Relaxed structures: P-3m1 PtS2(0001) on Fd-3m Si(111)

9 cells of PtS2(0001) on 7 of Si(111), with [2-1-10] along [2-31]; the film is strained by −4.8% and −4.8% in the plane and +7.1% along its normal. The learned potential PET-MAD placed the film on the substrate, for up to three pairs of terminations. DFT then relaxed up to 6 Å on each side of the interface, with the rest of the substrate held and the rest of the film rigid, and the same atoms of each slab alone.

The interface (7 H, 45 Pt, 90 S and 112 Si atoms), relaxed in r2SCAN+rVV10:
254
Lattice="-1.9202 9.9774 0 -7.6806 -6.6516 0 0 0 64" pbc="T T F"
H -5.749 -3.32 6.615
H -7.669 0.006 6.615
H -3.829 0.006 6.615
H -9.589 3.332 6.615
H -5.749 3.332 6.615
H -1.909 3.332 6.615
H -3.829 6.657 6.615
Si -5.752 -3.322 8.109
Si -7.672 0.004 8.109
Si -3.832 0.004 8.109
Si -9.592 3.33 8.109
Si -5.752 3.33 8.109
Si -1.911 3.33 8.109
Si -3.832 6.655 8.109
Si -7.673 -2.215 8.866
Si -3.833 -2.215 8.866
Si -5.753 1.111 8.866
Si -1.913 1.111 8.866
Si -7.673 4.437 8.866
Si -3.833 4.437 8.866
Si -1.912 7.763 8.866
Si -7.671 -2.214 11.214
Si -3.831 -2.214 11.214
Si -5.751 1.112 11.214
Si -1.911 1.112 11.214
Si -7.671 4.438 11.214
Si -3.831 4.438 11.214
Si -1.911 7.764 11.214
Si -7.671 -4.431 11.994
Si -5.751 -1.106 11.994
Si -1.911 -1.106 11.994
Si -7.671 2.22 11.994
Si -3.831 2.22 11.994
Si -5.751 5.546 11.994
Si -1.91 5.546 11.994
Si -7.681 -4.434 14.341
Si -5.76 -1.109 14.341
Si -1.92 -1.109 14.341
Si -7.681 2.217 14.341
Si -3.84 2.217 14.341
Si -5.76 5.543 14.341
Si -1.92 5.543 14.341
Si -5.76 -3.326 15.125
Si -7.681 0 15.125
Si -3.84 0 15.125
Si 0 0 15.125
Si -5.76 3.326 15.125
Si -1.92 3.326 15.125
Si -3.84 6.652 15.125
Si -5.76 -3.326 17.476
Si -7.681 0 17.476
Si -3.84 0 17.476
Si 0 0 17.476
Si -5.76 3.326 17.476
Si -1.92 3.326 17.476
Si -3.84 6.652 17.476
Si -7.681 -2.217 18.26
Si -3.84 -2.217 18.26
Si -5.76 1.109 18.26
Si -1.92 1.109 18.26
Si -7.681 4.434 18.26
Si -3.84 4.434 18.26
Si -1.92 7.76 18.26
Si -7.681 -2.217 20.612
Si -3.84 -2.217 20.612
Si -5.76 1.109 20.612
Si -1.92 1.109 20.612
Si -7.681 4.434 20.612
Si -3.84 4.434 20.612
Si -1.92 7.76 20.612
Si -7.681 -4.434 21.396
Si -5.76 -1.109 21.396
Si -1.92 -1.109 21.396
Si -7.681 2.217 21.396
Si -3.84 2.217 21.396
Si -5.76 5.543 21.396
Si -1.92 5.543 21.396
Si -7.681 -4.434 23.747
Si -5.76 -1.109 23.747
Si -1.92 -1.109 23.747
Si -7.681 2.217 23.747
Si -3.84 2.217 23.747
Si -5.76 5.543 23.747
Si -1.92 5.543 23.747
Si -5.76 -3.326 24.531
Si -7.681 0 24.531
Si -3.84 0 24.531
Si 0 0 24.531
Si -5.76 3.326 24.531
Si -1.92 3.326 24.531
Si -3.84 6.652 24.531
Si -5.784 -3.313 26.903
Si -7.678 -0.027 26.903
Si -3.842 0.017 26.882
Si -9.583 3.321 26.881
Si -5.758 3.326 26.869
Si -1.896 3.342 26.902
Si -3.853 6.64 26.88
Si -3.848 -2.202 27.649
Si -1.898 1.109 27.65
Si -1.929 7.743 27.647
Si -5.768 1.12 27.67
Si -7.662 4.436 27.669
Si -3.844 4.42 27.67
Si -7.679 -2.217 27.81
Si -3.867 -2.221 29.994
Si -5.781 1.145 30.017
Si -1.908 1.125 29.998
Si -7.635 4.427 30.017
Si -3.869 4.396 30.017
Si -1.914 7.733 29.993
Si -7.681 -2.219 30.25
Si -1.923 -1.113 30.693
Si -7.621 -4.518 30.846
Si -5.721 -1.023 30.842
Si -2.022 5.528 30.849
Si -7.712 2.209 30.851
Si -3.826 2.191 30.854
Si -5.749 5.566 30.862
S -8.282 1.199 32.848
S -2.666 2.209 32.849
S -4.436 -3.391 32.86
S -1.928 -1.102 32.938
S -5.768 3.333 32.883
S -7.15 -5.34 32.981
S -5.242 -0.182 32.985
S -2.982 5.537 32.989
S -7.686 -2.212 33.401
Pt -3.225 0.366 34.292
Pt -6.452 1.502 34.279
Pt -3.836 3.652 34.278
Pt -7.011 4.842 34.277
Pt -4.47 7.015 34.29
Pt -1.927 9.258 34.283
Pt -5.762 -1.817 34.608
Pt -0.619 2.575 34.613
Pt -1.307 5.905 34.614
S -4.539 1.839 35.591
S -7.683 3.011 35.589
S -5.09 5.139 35.591
S -3.763 -1.455 35.676
S -1.306 0.661 35.67
S -2.626 7.449 35.671
S -6.17 -3.72 35.857
S -7.127 -0.155 35.851
S -2.07 3.869 35.86
S -7.06 -5.572 38.696
S -4.5 -3.355 38.696
S -7.7 -2.246 38.696
S -1.94 -1.138 38.696
S -5.14 -0.029 38.696
S -8.34 1.08 38.696
S -2.58 2.188 38.696
S -5.78 3.297 38.696
S -3.22 5.514 38.696
Pt -5.782 -1.876 40.021
Pt -3.222 0.341 40.021
Pt -6.422 1.45 40.021
Pt -0.661 2.559 40.021
Pt -3.862 3.667 40.021
Pt -7.062 4.776 40.021
Pt -1.301 5.884 40.021
Pt -4.502 6.993 40.021
Pt -1.941 9.21 40.021
S -6.422 -3.723 41.35
S -3.862 -1.506 41.35
S -7.062 -0.397 41.35
S -1.301 0.711 41.35
S -4.502 1.82 41.35
S -7.702 2.928 41.35
S -1.941 4.037 41.35
S -5.142 5.146 41.35
S -2.581 7.363 41.35
S -7.06 -5.572 44.149
S -4.5 -3.355 44.149
S -7.7 -2.246 44.149
S -1.94 -1.138 44.149
S -5.14 -0.029 44.149
S -8.34 1.08 44.149
S -2.58 2.188 44.149
S -5.78 3.297 44.149
S -3.22 5.514 44.149
Pt -5.782 -1.876 45.474
Pt -3.222 0.341 45.474
Pt -6.422 1.45 45.474
Pt -0.661 2.559 45.474
Pt -3.862 3.667 45.474
Pt -7.062 4.776 45.474
Pt -1.301 5.884 45.474
Pt -4.502 6.993 45.474
Pt -1.941 9.21 45.474
S -6.422 -3.723 46.803
S -3.862 -1.506 46.803
S -7.062 -0.397 46.803
S -1.301 0.711 46.803
S -4.502 1.82 46.803
S -7.702 2.928 46.803
S -1.941 4.037 46.803
S -5.142 5.146 46.803
S -2.581 7.363 46.803
S -7.06 -5.572 49.602
S -4.5 -3.355 49.602
S -7.7 -2.246 49.602
S -1.94 -1.138 49.602
S -5.14 -0.029 49.602
S -8.34 1.08 49.602
S -2.58 2.188 49.602
S -5.78 3.297 49.602
S -3.22 5.514 49.602
Pt -5.782 -1.876 50.928
Pt -3.222 0.341 50.928
Pt -6.422 1.45 50.928
Pt -0.661 2.559 50.928
Pt -3.862 3.667 50.928
Pt -7.062 4.776 50.928
Pt -1.301 5.884 50.928
Pt -4.502 6.993 50.928
Pt -1.941 9.21 50.928
S -6.422 -3.723 52.256
S -3.862 -1.506 52.256
S -7.062 -0.397 52.256
S -1.301 0.711 52.256
S -4.502 1.82 52.256
S -7.702 2.928 52.256
S -1.941 4.037 52.256
S -5.142 5.146 52.256
S -2.581 7.363 52.256
S -7.066 -5.576 55.037
S -4.506 -3.359 55.037
S -7.706 -2.25 55.037
S -1.946 -1.142 55.037
S -5.146 -0.033 55.037
S -8.346 1.075 55.037
S -2.586 2.184 55.037
S -5.786 3.293 55.037
S -3.226 5.51 55.037
Pt -5.787 -1.883 56.352
Pt -3.227 0.335 56.352
Pt -6.427 1.443 56.352
Pt -0.667 2.552 56.352
Pt -3.867 3.66 56.352
Pt -7.067 4.769 56.352
Pt -1.307 5.878 56.352
Pt -4.507 6.986 56.352
Pt -1.947 9.203 56.352
S -6.427 -3.729 57.691
S -3.867 -1.512 57.691
S -7.067 -0.404 57.691
S -1.307 0.705 57.691
S -4.507 1.814 57.691
S -7.707 2.922 57.691
S -1.947 4.031 57.691
S -5.147 5.139 57.691
S -2.587 7.357 57.691

The strained slab of P-3m1 PtS2(0001) alone (45 Pt and 90 S atoms), relaxed in r2SCAN+rVV10:
135
Lattice="-1.9202 9.9774 0 -7.6806 -6.6516 0 0 0 38.4" pbc="T T F"
S -7.048 -5.546 6.941
S -4.488 -3.329 6.941
S -7.688 -2.22 6.941
S -1.927 -1.111 6.941
S -5.128 -0.003 6.941
S -8.328 1.106 6.941
S -2.567 2.214 6.941
S -5.768 3.323 6.941
S -3.207 5.54 6.941
Pt -5.768 -1.85 8.27
Pt -3.208 0.367 8.27
Pt -6.408 1.475 8.27
Pt -0.647 2.584 8.27
Pt -3.848 3.692 8.27
Pt -7.048 4.801 8.27
Pt -1.288 5.91 8.27
Pt -4.488 7.018 8.27
Pt -1.928 9.235 8.27
S -6.408 -3.699 9.585
S -3.848 -1.481 9.585
S -7.048 -0.373 9.585
S -1.288 0.736 9.585
S -4.488 1.844 9.585
S -7.688 2.953 9.585
S -1.928 4.062 9.585
S -5.128 5.17 9.585
S -2.568 7.388 9.585
S -7.048 -5.542 12.417
S -4.488 -3.325 12.417
S -7.688 -2.216 12.417
S -1.928 -1.108 12.417
S -5.128 0.001 12.417
S -8.329 1.109 12.417
S -2.568 2.218 12.417
S -5.768 3.327 12.417
S -3.208 5.544 12.417
Pt -5.77 -1.846 13.742
Pt -3.21 0.371 13.742
Pt -6.41 1.48 13.742
Pt -0.649 2.588 13.742
Pt -3.85 3.697 13.742
Pt -7.05 4.806 13.742
Pt -1.289 5.914 13.742
Pt -4.49 7.023 13.742
Pt -1.93 9.24 13.742
S -6.41 -3.693 15.071
S -3.85 -1.476 15.071
S -7.05 -0.368 15.071
S -1.29 0.741 15.071
S -4.49 1.849 15.071
S -7.69 2.958 15.071
S -1.929 4.067 15.071
S -5.13 5.175 15.071
S -2.57 7.392 15.071
S -7.048 -5.542 17.87
S -4.488 -3.325 17.87
S -7.688 -2.216 17.87
S -1.928 -1.108 17.87
S -5.128 0.001 17.87
S -8.329 1.109 17.87
S -2.568 2.218 17.87
S -5.768 3.327 17.87
S -3.208 5.544 17.87
Pt -5.77 -1.846 19.195
Pt -3.21 0.371 19.195
Pt -6.41 1.48 19.195
Pt -0.649 2.588 19.195
Pt -3.85 3.697 19.195
Pt -7.05 4.806 19.195
Pt -1.289 5.914 19.195
Pt -4.49 7.023 19.195
Pt -1.93 9.24 19.195
S -6.41 -3.693 20.524
S -3.85 -1.476 20.524
S -7.05 -0.368 20.524
S -1.29 0.741 20.524
S -4.49 1.849 20.524
S -7.69 2.958 20.524
S -1.929 4.067 20.524
S -5.13 5.175 20.524
S -2.57 7.392 20.524
S -7.048 -5.542 23.323
S -4.488 -3.325 23.323
S -7.688 -2.216 23.323
S -1.928 -1.108 23.323
S -5.128 0.001 23.323
S -8.329 1.109 23.323
S -2.568 2.218 23.323
S -5.768 3.327 23.323
S -3.208 5.544 23.323
Pt -5.77 -1.846 24.648
Pt -3.21 0.371 24.648
Pt -6.41 1.48 24.648
Pt -0.649 2.588 24.648
Pt -3.85 3.697 24.648
Pt -7.05 4.806 24.648
Pt -1.289 5.914 24.648
Pt -4.49 7.023 24.648
Pt -1.93 9.24 24.648
S -6.41 -3.693 25.977
S -3.85 -1.476 25.977
S -7.05 -0.368 25.977
S -1.29 0.741 25.977
S -4.49 1.849 25.977
S -7.69 2.958 25.977
S -1.929 4.067 25.977
S -5.13 5.175 25.977
S -2.57 7.392 25.977
S -7.054 -5.546 28.758
S -4.494 -3.329 28.758
S -7.694 -2.221 28.758
S -1.934 -1.112 28.758
S -5.134 -0.003 28.758
S -8.335 1.105 28.758
S -2.574 2.214 28.758
S -5.774 3.322 28.758
S -3.214 5.54 28.758
Pt -5.775 -1.853 30.073
Pt -3.215 0.364 30.073
Pt -6.415 1.473 30.073
Pt -0.655 2.582 30.073
Pt -3.855 3.69 30.073
Pt -7.055 4.799 30.073
Pt -1.295 5.907 30.073
Pt -4.495 7.016 30.073
Pt -1.935 9.233 30.073
S -6.415 -3.7 31.412
S -3.855 -1.482 31.412
S -7.055 -0.374 31.412
S -1.295 0.735 31.412
S -4.495 1.843 31.412
S -7.695 2.952 31.412
S -1.935 4.061 31.412
S -5.135 5.169 31.412
S -2.575 7.386 31.412
